Relaxed structures: Pbcn Rh2O3(100) on I4/mmm Ba4As2O(001)

1 cell of Rh2O3(100) on 1 of Ba4As2O(001), with [001] along [010]; the film is strained by −0.8% and −4.5% in the plane and +2.3% along its normal. The learned potential PET-MAD placed the film on the substrate, for up to three pairs of terminations. DFT then relaxed up to 6 Å on each side of the interface, with the rest of the substrate held and the rest of the film rigid, and the same atoms of each slab alone.

The interface (6 As, 12 Ba, 45 O and 28 Rh atoms), relaxed in r2SCAN+rVV10:
91
Lattice="5.1361 0 0 0 5.1361 0 0 0 64" pbc="T T F"
Ba 0.001 0.014 7.265
As 2.565 2.566 7.998
O 0.003 0.004 9.829
Ba 2.565 0.003 10.241
Ba 5.133 2.574 10.245
As 2.568 2.568 12.735
Ba 0 0 13.413
Ba 2.568 2.568 15.995
As 0 0 16.674
Ba 2.568 0 19.015
Ba 0 2.568 19.015
O 2.568 2.568 19.015
As 0 0 21.356
Ba 2.568 2.568 22.035
Ba 0 0 24.616
As 2.568 2.568 25.295
O 0.046 0.012 27.328
Ba 2.596 0.026 27.524
Ba 5.058 2.582 27.67
As 2.564 2.663 30.097
Ba 0.425 5.12 30.379
O 2.019 0.214 32.3
O 4.62 1.286 32.278
Rh 1.347 2.061 32.49
Rh 3.784 4.584 32.602
O 0.198 3.589 33.301
O 2.761 3.067 33.371
Rh 4.261 2.04 34.136
Rh 1.635 4.632 34.174
O 3.538 0.216 34.533
O 0.966 1.339 34.528
O 3.52 2.784 35.928
O 0.937 3.883 35.942
Rh 1.657 2.052 36.283
Rh 4.229 4.619 36.281
O 2.773 0.519 37.077
O 0.205 1.025 37.078
Rh 3.887 2.062 37.868
Rh 1.313 4.619 37.866
O 2.015 2.778 38.212
O 4.592 3.905 38.212
O 2.015 0.212 39.639
O 4.593 1.336 39.642
Rh 1.311 2.053 39.986
Rh 3.885 4.631 39.984
O 2.765 3.098 40.775
O 0.193 3.585 40.781
Rh 4.206 2.054 41.574
Rh 1.646 4.627 41.572
O 3.499 0.212 41.921
O 0.941 1.332 41.918
O 3.502 2.779 43.345
O 0.94 3.899 43.344
Rh 1.647 2.058 43.69
Rh 4.207 4.622 43.692
O 2.765 0.53 44.49
O 0.194 1.016 44.484
Rh 3.887 2.062 45.281
Rh 1.313 4.619 45.279
O 2.015 2.778 45.625
O 4.592 3.905 45.624
O 2.015 0.212 47.052
O 4.593 1.336 47.054
Rh 1.311 2.053 47.398
Rh 3.885 4.631 47.397
O 2.765 3.098 48.188
O 0.193 3.585 48.194
Rh 4.206 2.054 48.987
Rh 1.646 4.627 48.985
O 3.499 0.212 49.334
O 0.941 1.332 49.33
O 3.502 2.779 50.758
O 0.94 3.899 50.757
Rh 1.647 2.058 51.103
Rh 4.207 4.622 51.105
O 2.758 0.527 51.901
O 0.191 1.017 51.896
Rh 3.873 2.062 52.691
Rh 1.304 4.617 52.692
O 2.018 2.785 53.035
O 4.583 3.895 53.033
O 1.983 0.205 54.464
O 4.554 1.337 54.463
Rh 1.294 2.065 54.839
Rh 3.861 4.614 54.839
O 2.755 3.085 55.671
O 0.186 3.594 55.667
Rh 4.231 1.989 56.377
Rh 1.663 4.686 56.379
O 3.477 0.21 56.718
O 0.912 1.332 56.717

The strained slab of Pbcn Rh2O3(100) alone (42 O and 28 Rh atoms), relaxed in r2SCAN+rVV10:
70
Lattice="5.1361 0 0 0 5.1361 0 0 0 38.4" pbc="T T F"
O 2.062 0.247 7.002
O 4.63 1.36 7.003
Rh 1.297 2.018 7.345
Rh 3.864 4.725 7.345
O 2.771 3.119 8.059
O 0.203 3.623 8.058
Rh 4.233 2.105 8.872
Rh 1.664 4.637 8.871
O 3.541 0.241 9.234
O 0.975 1.367 9.234
O 3.518 2.829 10.661
O 0.949 3.914 10.659
Rh 1.671 2.092 10.997
Rh 4.237 4.651 10.995
O 2.782 0.551 11.788
O 0.214 1.057 11.786
Rh 3.896 2.093 12.583
Rh 1.321 4.651 12.581
O 2.023 2.81 12.927
O 4.6 3.936 12.926
O 2.023 0.243 14.353
O 4.601 1.368 14.356
Rh 1.319 2.084 14.7
Rh 3.894 4.662 14.698
O 2.773 3.13 15.489
O 0.201 3.617 15.495
Rh 4.214 2.085 16.288
Rh 1.654 4.658 16.287
O 3.507 0.243 16.635
O 0.95 1.363 16.632
O 3.51 2.811 18.059
O 0.949 3.931 18.059
Rh 1.655 2.09 18.404
Rh 4.215 4.653 18.407
O 2.773 0.562 19.204
O 0.202 1.048 19.198
Rh 3.896 2.093 19.995
Rh 1.321 4.651 19.994
O 2.023 2.81 20.339
O 4.6 3.936 20.339
O 2.023 0.243 21.766
O 4.601 1.368 21.769
Rh 1.319 2.084 22.113
Rh 3.894 4.662 22.111
O 2.773 3.13 22.902
O 0.201 3.617 22.908
Rh 4.214 2.085 23.701
Rh 1.654 4.658 23.699
O 3.507 0.243 24.048
O 0.95 1.363 24.045
O 3.51 2.811 25.472
O 0.949 3.931 25.472
Rh 1.655 2.09 25.817
Rh 4.215 4.653 25.819
O 2.766 0.558 26.615
O 0.199 1.048 26.61
Rh 3.882 2.093 27.406
Rh 1.312 4.648 27.406
O 2.026 2.816 27.749
O 4.592 3.926 27.747
O 1.992 0.236 29.178
O 4.562 1.369 29.177
Rh 1.303 2.097 29.553
Rh 3.869 4.646 29.553
O 2.763 3.116 30.385
O 0.194 3.626 30.382
Rh 4.239 2.021 31.091
Rh 1.672 4.718 31.094
O 3.485 0.241 31.432
O 0.92 1.363 31.432
